Relaxed structures: P-3m1 SrMg2Bi2(10-11) on Fm-3m Xe(111)

3 cells of SrMg2Bi2(10-11) on 8 of Xe(111), with [01-1-1] along [2-31]; the film is strained by +4.2% and −3.4% in the plane and −0.1% along its normal. The learned potential PET-MAD placed the film on the substrate, for up to three pairs of terminations. DFT then relaxed up to 6 Å on each side of the interface, with the rest of the substrate held and the rest of the film rigid, and the same atoms of each slab alone.

The interface (36 Bi, 36 Mg, 18 Sr and 48 Xe atoms), relaxed in r2SCAN+rVV10:
138
Lattice="-2.1641 11.2449 0 -10.8204 -3.7483 0 0 0 56" pbc="T T F"
Xe -8.665 -2.508 7.339
Xe -10.829 1.24 7.339
Xe -6.501 1.24 7.339
Xe -2.173 1.24 7.339
Xe -8.665 4.989 7.339
Xe -4.337 4.989 7.339
Xe -6.501 8.737 7.339
Xe -2.173 8.737 7.339
Xe -10.832 -1.25 10.952
Xe -6.504 -1.25 10.952
Xe -8.668 2.498 10.952
Xe -4.34 2.498 10.952
Xe -10.832 6.246 10.952
Xe -6.504 6.246 10.952
Xe -2.176 6.246 10.952
Xe -4.34 9.995 10.952
Xe -8.656 0 14.563
Xe -4.328 0 14.563
Xe 0 0 14.563
Xe -10.82 3.748 14.563
Xe -6.492 3.748 14.563
Xe -2.164 3.748 14.563
Xe -8.656 7.497 14.563
Xe -4.328 7.497 14.563
Xe -8.656 -2.499 18.096
Xe -10.82 1.249 18.096
Xe -6.492 1.249 18.096
Xe -2.164 1.249 18.096
Xe -8.656 4.998 18.096
Xe -4.328 4.998 18.096
Xe -6.492 8.746 18.096
Xe -2.164 8.746 18.096
Xe -10.828 -1.21 21.63
Xe -4.308 2.518 21.639
Xe -4.325 9.988 21.622
Xe -6.522 -1.241 21.692
Xe -8.65 2.504 21.676
Xe -10.785 6.24 21.695
Xe -6.502 6.285 21.745
Xe -2.156 6.271 21.728
Xe -0.022 0.015 25.067
Xe -6.413 3.724 25.111
Xe -4.339 -0.105 25.153
Xe -8.67 0.019 25.316
Xe -2.139 3.723 25.326
Xe -4.274 7.48 25.345
Xe -10.782 3.768 25.358
Xe -8.677 7.492 25.902
Mg -6.366 1.571 29.017
Mg -10.699 4.056 28.957
Mg -4.2 10.316 29.012
Bi -3.486 1.56 29.236
Bi -7.82 4.052 29.24
Bi -12.143 6.547 29.236
Sr -10.984 -1.439 29.697
Sr -4.497 4.811 29.698
Sr -8.823 7.308 29.678
Bi -7.693 -0.735 29.834
Bi -1.205 5.509 29.824
Bi -5.532 8.013 29.831
Mg -4.827 -0.767 30.721
Mg -9.161 1.738 30.718
Mg -2.657 7.978 30.718
Mg -3.311 1.862 32.197
Mg -7.645 4.361 32.197
Mg -11.964 6.855 32.195
Bi -0.428 1.853 32.992
Bi -4.759 4.354 32.992
Bi -9.085 6.854 32.991
Sr -7.913 -1.115 33.279
Sr -1.421 5.133 33.276
Sr -5.75 7.632 33.277
Bi -4.594 -0.366 33.605
Bi -8.922 2.133 33.605
Bi -2.43 8.38 33.605
Mg -1.717 -0.373 34.371
Mg -6.045 2.126 34.371
Mg -10.373 4.625 34.371
Mg -11.037 -1.52 35.908
Mg -4.545 4.727 35.908
Mg -8.873 7.226 35.908
Bi -8.158 -1.525 36.673
Bi -1.666 4.722 36.673
Bi -5.994 7.221 36.673
Sr -4.827 -0.765 36.976
Sr -9.156 1.734 36.976
Sr -2.663 7.981 36.976
Bi -1.5 -0.005 37.281
Bi -5.828 2.494 37.281
Bi -10.156 4.993 37.281
Mg -2.951 2.488 38.048
Mg -7.279 4.987 38.048
Mg -11.607 7.485 38.048
Mg -7.943 -1.159 39.585
Mg -1.451 5.088 39.585
Mg -5.779 7.587 39.585
Bi -5.064 -1.163 40.35
Bi -9.392 1.335 40.35
Bi -2.9 7.583 40.35
Sr -1.733 -0.404 40.652
Sr -6.061 2.095 40.652
Sr -10.39 4.594 40.652
Bi -2.734 2.856 40.958
Bi -7.062 5.354 40.958
Bi -11.39 7.853 40.958
Mg -10.677 -0.899 41.724
Mg -4.185 5.348 41.724
Mg -8.513 7.847 41.724
Mg -4.849 -0.798 43.261
Mg -9.177 1.701 43.261
Mg -2.685 7.948 43.261
Bi -6.298 1.697 44.026
Bi -10.626 4.196 44.026
Bi -4.134 10.443 44.026
Sr -2.967 2.456 44.329
Sr -7.296 4.955 44.329
Sr -11.624 7.454 44.329
Bi -10.457 -0.513 44.645
Bi -3.964 5.734 44.645
Bi -8.293 8.233 44.645
Mg -7.573 -0.517 45.466
Mg -11.902 1.982 45.466
Mg -5.409 8.229 45.466
Mg -1.74 -0.4 46.925
Mg -6.068 2.099 46.925
Mg -10.396 4.598 46.925
Bi -3.207 2.059 47.76
Bi -7.535 4.558 47.76
Bi -11.863 7.057 47.76
Sr -10.729 -0.991 47.969
Sr -4.237 5.257 47.969
Sr -8.565 7.755 47.969
Bi -7.401 -0.215 48.413
Bi -11.729 2.284 48.413
Bi -5.237 8.531 48.413
Mg -4.531 -0.238 48.632
Mg -8.859 2.26 48.632
Mg -2.367 8.508 48.632

The strained slab of P-3m1 SrMg2Bi2(10-11) alone (36 Bi, 36 Mg and 18 Sr atoms), relaxed in r2SCAN+rVV10:
90
Lattice="-2.1641 11.2449 0 -10.8204 -3.7483 0 0 0 33.6" pbc="T T F"
Mg -6.366 1.566 6.98
Mg -10.694 4.065 6.98
Mg -4.202 10.312 6.98
Bi -3.488 1.553 7.218
Bi -7.816 4.052 7.219
Bi -12.145 6.551 7.218
Sr -10.984 -1.439 7.681
Sr -4.492 4.808 7.682
Sr -8.82 7.307 7.681
Bi -7.692 -0.733 7.827
Bi -1.2 5.514 7.827
Bi -5.528 8.013 7.827
Mg -4.824 -0.762 8.706
Mg -9.152 1.737 8.706
Mg -2.66 7.984 8.706
Mg -3.313 1.856 10.183
Mg -7.641 4.354 10.183
Mg -11.97 6.853 10.183
Bi -0.431 1.849 10.981
Bi -4.76 4.348 10.981
Bi -9.088 6.847 10.981
Sr -7.913 -1.119 11.266
Sr -1.421 5.128 11.266
Sr -5.749 7.627 11.266
Bi -4.595 -0.372 11.598
Bi -8.924 2.127 11.598
Bi -2.431 8.374 11.598
Mg -1.718 -0.378 12.364
Mg -6.046 2.121 12.364
Mg -10.375 4.619 12.364
Mg -11.039 -1.526 13.902
Mg -4.547 4.721 13.902
Mg -8.875 7.22 13.902
Bi -8.16 -1.53 14.666
Bi -1.667 4.717 14.666
Bi -5.996 7.216 14.666
Sr -4.829 -0.771 14.969
Sr -9.157 1.728 14.969
Sr -2.665 7.975 14.969
Bi -1.501 -0.01 15.274
Bi -5.829 2.489 15.274
Bi -10.158 4.987 15.274
Mg -2.952 2.482 16.041
Mg -7.28 4.981 16.041
Mg -11.609 7.48 16.041
Mg -7.945 -1.165 17.578
Mg -1.453 5.083 17.578
Mg -5.781 7.581 17.578
Bi -5.066 -1.169 18.343
Bi -9.394 1.33 18.343
Bi -2.901 7.577 18.343
Sr -1.735 -0.409 18.645
Sr -6.063 2.089 18.645
Sr -10.391 4.588 18.645
Bi -2.735 2.85 18.951
Bi -7.063 5.349 18.951
Bi -11.392 7.848 18.951
Mg -10.679 -0.905 19.718
Mg -4.186 5.342 19.718
Mg -8.514 7.841 19.718
Mg -4.851 -0.803 21.255
Mg -9.179 1.696 21.255
Mg -2.687 7.943 21.255
Bi -6.3 1.691 22.02
Bi -10.628 4.19 22.02
Bi -4.136 10.437 22.02
Sr -2.969 2.451 22.322
Sr -7.297 4.95 22.322
Sr -11.625 7.449 22.322
Bi -10.458 -0.519 22.638
Bi -3.966 5.728 22.638
Bi -8.294 8.227 22.638
Mg -7.575 -0.523 23.459
Mg -11.903 1.976 23.459
Mg -5.411 8.223 23.459
Mg -1.742 -0.405 24.918
Mg -6.07 2.094 24.918
Mg -10.398 4.593 24.918
Bi -3.208 2.053 25.753
Bi -7.536 4.552 25.753
Bi -11.864 7.051 25.753
Sr -10.73 -0.996 25.962
Sr -4.238 5.251 25.962
Sr -8.566 7.75 25.962
Bi -7.402 -0.22 26.406
Bi -11.73 2.278 26.406
Bi -5.238 8.526 26.406
Mg -4.532 -0.244 26.625
Mg -8.861 2.255 26.625
Mg -2.368 8.502 26.625
